Relaxed surfaces of Y8TiN6 (R-3)

Miller indices refer to the conventional cell with roughly a = 5.9 Å, c = 25.3 Å. A slab's termination, or an adsorbate's site, needn't be the most stable one. Unless it was free, the lattice is the bulk crystal's, which may come from another functional.

A (0001) slab (12 N, 2 Ti and 16 Y atoms), relaxed in r2SCAN:
30
Lattice="5.9647 0 0 -2.9823 5.1656 0 0 0 29.1184" pbc="T T F"
Y 1.964 0 7.638
Y -0.982 1.701 7.638
Y 2 3.464 7.638
N 4.055 0 8.925
N 0.955 1.654 8.925
N -2.028 3.512 8.925
Ti 0 0 10.253
Y 2.982 1.722 10.269
Y 0 3.444 10.268
N 1.933 0 11.658
N -0.967 1.674 11.658
N 2.016 3.492 11.658
Y 3.984 0 12.908
Y 0.99 1.715 12.908
Y -1.992 3.451 12.908
Y -0.99 1.728 16.21
Y 1.98 3.444 16.21
Y -0.991 5.159 16.21
N 0.966 1.77 17.461
N -1.932 3.444 17.461
N 0.966 5.117 17.461
Y 0 0 18.85
Y 2.982 1.722 18.849
Ti 0 3.444 18.862
N -0.955 1.789 20.195
N 1.91 3.444 20.195
N -0.955 5.098 20.195
Y 0.982 1.743 21.48
Y -1.964 3.444 21.48
Y 0.982 5.145 21.48

A (2-1-19) slab (60 N, 10 Ti and 80 Y atoms), relaxed in r2SCAN with the first 60 atoms held:
150
Lattice="10.3311 0 0 -3.4437 24.757 0 0 0 26.6704" pbc="T T F"
Y 1.723 10.728 11.772
Y 5.17 10.72 11.779
Y 8.603 10.722 11.778
Y 0.001 23.106 11.772
Y 3.449 23.099 11.779
Y 6.881 23.1 11.778
N 0.06 12.341 11.981
N 3.384 12.342 11.98
N -1.662 24.72 11.981
N 1.662 24.72 11.98
N 6.887 12.267 12.052
N 5.165 24.645 12.052
Y 0 1.601 12.305
Ti 3.444 1.601 12.305
Y 6.887 1.6 12.304
Y -1.722 13.979 12.305
Ti 1.722 13.979 12.305
Y 5.166 13.979 12.304
N 1.781 3.238 12.629
N 5.106 3.238 12.628
N 8.61 3.313 12.557
N 0.059 15.616 12.629
N 3.384 15.617 12.628
N 6.888 15.691 12.557
Y -0.005 4.86 12.83
Y 3.442 4.852 12.837
Y 6.893 4.858 12.832
Y -1.727 17.238 12.83
Y 1.721 17.231 12.837
Y 5.172 17.237 12.832
Y 0.005 8.565 13.84
Y 3.438 8.566 13.839
Y 6.889 8.572 13.833
Y -1.717 20.943 13.84
Y 1.716 20.945 13.839
Y 5.167 20.951 13.833
N 5.225 10.186 14.042
N 8.55 10.186 14.041
N 3.504 22.564 14.042
N 6.828 22.565 14.041
N 1.721 10.111 14.113
N -0.001 22.49 14.113
Y 0 11.823 14.365
Y 3.444 11.824 14.366
Ti 6.887 11.824 14.366
Y -1.722 24.202 14.365
Y 1.722 24.202 14.366
Ti 5.166 24.202 14.366
N 3.444 1.157 14.618
N 1.722 13.536 14.618
N -0.06 1.083 14.689
N 6.947 1.082 14.69
N -1.782 13.461 14.689
N 5.225 13.461 14.69
Y 1.728 2.702 14.893
Y 5.161 2.704 14.891
Y 8.608 2.696 14.898
Y 0.006 15.081 14.893
Y 3.439 15.083 14.891
Y 6.886 15.075 14.898
Y -0.013 2.794 7.7
Y 3.444 2.85 7.65
Y 6.901 2.795 7.7
N 1.83 4.369 8.003
N 5.059 4.371 8.004
N 8.61 4.263 8.052
Y 0.053 5.912 8.303
Y 6.836 5.914 8.305
Ti 3.447 5.802 8.577
N 1.766 7.572 8.594
N 5.119 7.56 8.611
N 8.609 7.701 8.596
Y 3.456 9.044 8.578
Y 0.013 9.158 8.671
Y 6.864 9.169 8.675
Y 1.739 0.51 9.695
Y 5.148 0.51 9.694
Y 8.61 0.542 9.68
Y 0.005 12.902 9.72
Y 3.437 12.893 9.716
Y 6.887 12.963 9.65
N -0.048 2.133 9.89
N 6.936 2.132 9.891
N 3.444 2.049 9.963
N -1.801 14.485 10.003
N 5.239 14.478 10.001
N 1.725 14.37 10.106
Y 1.712 3.747 10.304
Y 5.176 3.747 10.305
Ti 8.61 3.821 10.272
Y -0.048 16.049 10.304
Y 3.492 16.047 10.304
N 3.444 5.478 10.516
N -1.777 17.716 10.531
N 5.221 17.725 10.527
N 1.718 17.848 10.544
Y 6.891 19.209 10.539
N -0.081 5.403 10.552
N 6.97 5.403 10.554
Ti 6.893 15.994 10.552
Y -0.022 19.309 10.655
Y 3.463 19.306 10.669
Y 1.699 7.082 10.888
Y 5.19 7.083 10.896
Y 8.609 7.064 10.875
Y 5.141 6.341 15.774
Y 8.632 6.342 15.782
Y 1.722 6.36 15.796
Y 3.426 18.874 16.002
Y 6.91 18.873 16.017
N 0.081 8.021 16.118
N 3.361 8.021 16.116
Y -0.003 18.972 16.132
N 5.17 20.333 16.125
N -1.665 20.466 16.14
N 1.669 20.454 16.143
Ti -0.008 22.188 16.118
N 6.887 7.947 16.154
Ti 1.721 9.603 16.398
Y 5.154 9.677 16.366
Y 8.619 9.677 16.367
Y 3.395 22.134 16.367
Y 6.936 22.132 16.366
N 5.162 23.81 16.565
N 6.887 11.375 16.708
N -1.641 23.695 16.667
N 1.649 23.704 16.67
N 0.048 11.291 16.78
N 3.395 11.292 16.78
Y -0.005 0.522 16.95
Y 3.444 0.462 17.02
Y 6.894 0.532 16.955
Y -1.739 12.914 16.975
Y 1.721 12.882 16.991
Y 5.183 12.914 16.976
Y -0.012 4.266 17.999
Y 3.467 4.255 17.996
Y 6.876 4.38 18.093
N 1.722 5.723 18.074
N 5.214 5.865 18.059
N 8.566 5.851 18.076
Ti 6.882 7.622 18.094
Y -0.053 7.512 18.368
Y 3.495 7.51 18.366
N 1.721 9.161 18.618
N 5.273 9.053 18.667
N 8.501 9.055 18.668
Y 0.013 10.63 18.971
Y 3.43 10.629 18.97
Y 6.887 10.575 19.02

A (2-1-16) slab (60 N, 10 Ti and 80 Y atoms), relaxed in r2SCAN:
150
Lattice="10.3311 0 0 -3.4437 20.8572 0 0 0 25.3434" pbc="T T F"
Y 0 9.915 7.547
Y 3.444 20.344 7.547
Y 3.43 10.025 7.604
Y 6.907 10.029 7.618
Y 0.02 20.458 7.618
Y 6.874 20.453 7.604
Y 0.001 3.64 7.82
N 1.644 8.431 7.824
N 8.691 8.426 7.829
N 5.163 8.574 7.775
Y 3.445 14.069 7.82
N 1.804 18.854 7.829
N 5.088 18.86 7.824
N -1.725 19.002 7.775
Y 3.443 3.577 7.89
Y 6.884 3.571 7.889
N 1.637 5.18 7.91
N 8.688 5.175 7.91
Y 3.39 6.771 7.892
Y 6.939 6.77 7.893
Y -0.004 14 7.889
Y 6.887 14.005 7.89
N 1.8 15.604 7.91
N 5.08 15.608 7.91
Y 0.052 17.199 7.893
Y 6.834 17.2 7.892
N 5.167 5.079 7.987
N -1.721 15.507 7.987
Ti -0.004 6.788 8.181
Ti 3.44 17.216 8.181
Y 5.164 8.469 10.148
Y -1.723 18.898 10.148
N 3.489 3.432 10.198
N 6.852 3.41 10.188
Ti 5.155 5.173 10.218
N 3.538 6.744 10.202
N 6.793 6.747 10.204
N -0.004 6.829 10.153
Y 1.753 8.476 10.178
Y 8.575 8.474 10.181
N -0.035 13.838 10.188
N 6.933 13.861 10.198
Ti -1.733 15.602 10.218
N -0.094 17.176 10.204
N 6.981 17.173 10.202
N 3.44 17.258 10.153
Y 1.687 18.903 10.181
Y 5.197 18.905 10.178
Y 1.708 1.822 10.299
Y 5.165 1.823 10.29
Y 8.629 1.805 10.298
N -0.002 3.378 10.278
Y 1.726 5.094 10.292
Y 8.603 5.086 10.289
Y 1.741 12.234 10.298
Y -1.723 12.252 10.29
Y 5.152 12.251 10.299
N 3.442 13.807 10.278
Y 1.716 15.515 10.289
Y 5.17 15.522 10.292
N 1.665 1.76 12.639
N 8.67 1.759 12.636
N 5.165 5.137 12.606
Y -0.002 6.709 12.579
Y 3.445 6.711 12.555
Y 6.883 6.704 12.555
N 1.783 12.188 12.636
N 5.109 12.188 12.639
N -1.722 15.566 12.606
Y -0.004 17.133 12.555
Y 3.442 17.137 12.579
Y 6.889 17.14 12.555
N 5.166 1.686 12.737
Ti 0 3.412 12.672
Y 3.451 3.415 12.673
Y 6.88 3.408 12.671
N 1.661 5.064 12.708
N 8.666 5.063 12.704
N -1.721 12.115 12.737
Y -0.007 13.836 12.671
Ti 3.444 13.84 12.672
Y 6.895 13.844 12.673
N 1.778 15.492 12.704
N 5.104 15.492 12.708
Y 0.002 0.114 12.764
Y 3.448 0.119 12.789
Y 6.886 0.112 12.788
Y -0.002 10.54 12.788
Y 3.446 10.543 12.764
Y 6.891 10.547 12.789
Y 1.702 5.018 15.045
Y 8.623 5.001 15.044
Y 1.735 15.429 15.044
Y 5.146 15.446 15.045
N 3.538 0.076 15.14
N 6.793 0.079 15.142
Ti 5.177 1.65 15.125
Y 1.728 1.737 15.054
Y 8.605 1.729 15.052
N 0.002 3.445 15.065
N 6.842 3.391 15.145
Y 5.167 5 15.054
N -0.094 10.507 15.142
N 6.982 10.505 15.14
Ti -1.711 12.079 15.125
Y 1.718 12.158 15.052
Y 5.172 12.165 15.054
N -0.046 13.82 15.145
N 3.445 13.874 15.065
Y -1.721 15.428 15.054
N 3.479 3.413 15.155
Y 1.69 8.775 15.165
Y 5.2 8.777 15.162
Y 8.611 8.783 15.196
N 3.447 10.423 15.191
N 6.923 13.842 15.155
Y -1.687 19.206 15.162
Y 1.723 19.211 15.196
Y 5.134 19.204 15.165
N -3.44 20.851 15.191
Ti 0.004 0.035 17.162
Ti 3.448 10.464 17.162
N 1.643 1.648 17.433
N 8.694 1.643 17.433
N 5.165 1.744 17.356
N 1.807 12.072 17.433
N 5.087 12.076 17.433
N -1.723 12.173 17.356
Y 3.392 0.053 17.45
Y 6.941 0.052 17.452
Y -0.001 3.183 17.523
Y 6.888 3.246 17.454
Y 3.447 3.252 17.455
N 1.8 8.821 17.519
N 5.084 8.826 17.514
Y 0.054 10.481 17.452
Y 6.836 10.481 17.45
Y 3.442 13.611 17.523
Y 0.001 13.675 17.454
Y 6.891 13.681 17.455
N 5.243 19.249 17.519
N -1.804 19.254 17.514
N 8.612 8.678 17.568
N 1.725 19.107 17.568
Y 0.014 7.227 17.739
Y 6.867 7.223 17.725
Y -0.02 17.651 17.725
Y 3.458 17.655 17.739
Y 3.444 7.336 17.797
Y 6.887 17.765 17.797

A (2-1-13) slab (48 N, 8 Ti and 64 Y atoms), relaxed in r2SCAN:
120
Lattice="10.3311 0 0 -3.4437 18.1188 0 0 0 25.7781" pbc="T T F"
Y 0.003 4.71 7.5
Y -1.719 13.77 7.5
Y 6.93 4.839 7.585
Y 3.401 4.853 7.598
Y 1.679 13.912 7.598
Y 5.208 13.899 7.585
N 5.164 3.565 8.152
N 3.442 12.624 8.152
N 1.63 3.432 8.268
N 8.704 3.429 8.267
N -0.092 12.491 8.268
N 6.983 12.488 8.267
Y 3.388 1.887 8.792
Y 6.944 1.89 8.795
Y 1.666 10.946 8.792
Y 5.222 10.949 8.795
Ti -0.007 1.984 9.076
Ti -1.729 11.043 9.076
N 1.622 0.406 9.246
N 8.718 0.419 9.247
N -0.1 9.465 9.246
N 6.996 9.479 9.247
N 5.164 0.342 9.39
N 3.442 9.402 9.39
Y 8.61 7.93 9.491
Y 6.888 16.989 9.491
Y 1.71 7.886 9.587
Y 5.177 7.899 9.586
Y -0.012 16.945 9.587
Y 3.456 16.958 9.586
Y 1.75 4.204 10.494
Y 5.165 4.17 10.458
Y 8.579 4.211 10.49
Y 3.443 13.23 10.458
Y 0.028 13.263 10.494
Y 6.857 13.27 10.49
N -0.002 2.606 10.949
N -1.724 11.665 10.949
N 3.526 2.549 11.015
N 6.805 2.553 11.016
N 1.804 11.608 11.015
N 5.083 11.612 11.016
Ti 5.163 0.983 11.441
Ti 3.441 10.043 11.441
Y 1.718 0.965 11.544
Y 8.613 0.967 11.545
Y -0.003 10.025 11.544
Y 6.891 10.027 11.545
N 1.771 8.408 11.887
N 5.119 8.404 11.885
N 0.049 17.467 11.887
N 3.397 17.463 11.885
N 8.61 8.386 12.063
N 6.888 17.445 12.063
Y 3.445 6.883 12.439
Y 1.723 15.943 12.439
Y -0.011 6.892 12.478
Y 6.897 6.894 12.477
Y -1.732 15.952 12.478
Y 5.176 15.954 12.477
Y 3.454 3.149 13.3
Y 6.877 3.147 13.301
Y -0.002 3.158 13.339
Y -1.723 12.217 13.339
Y 1.732 12.208 13.3
Y 5.156 12.206 13.301
N 5.165 1.655 13.715
N 3.443 10.715 13.715
N 1.672 1.633 13.891
N 8.656 1.638 13.893
N -0.049 10.693 13.891
N 6.934 10.697 13.893
Y 3.447 0.017 14.234
Y 6.884 0.015 14.233
Y 1.725 9.076 14.234
Y 5.162 9.074 14.233
Ti 0.003 -0.001 14.337
Ti -1.719 9.058 14.337
N 3.446 7.435 14.829
N -0.082 7.493 14.764
N 6.97 7.489 14.762
N 1.724 16.495 14.829
N 5.248 16.548 14.762
N -1.804 16.552 14.764
Y 1.694 5.837 15.284
Y 5.196 5.83 15.288
Y 8.61 5.871 15.32
Y -0.028 14.897 15.284
Y 3.474 14.89 15.288
Y 6.888 14.93 15.32
Y 8.597 2.142 16.192
Y 1.734 2.155 16.191
Y 0.012 11.215 16.191
Y 6.876 11.202 16.192
Y 5.165 2.111 16.287
Y 3.443 11.171 16.287
N 0.001 0.639 16.388
N -1.72 9.699 16.388
N 3.544 0.576 16.532
N 6.779 0.562 16.531
N 1.822 9.635 16.532
N 5.057 9.622 16.531
Ti 3.451 8.057 16.703
Ti 1.729 17.117 16.703
Y 0.056 8.155 16.986
Y 6.831 8.151 16.983
Y -1.666 17.214 16.986
Y 5.109 17.211 16.983
N 1.814 6.61 17.511
N 5.07 6.613 17.512
N 0.092 15.669 17.511
N 3.349 15.672 17.512
N 8.611 6.476 17.627
N 6.889 15.536 17.627
Y 0.043 5.188 18.18
Y 6.845 5.202 18.193
Y -1.679 14.248 18.18
Y 5.123 14.261 18.193
Y 3.441 5.331 18.278
Y 1.719 14.39 18.278
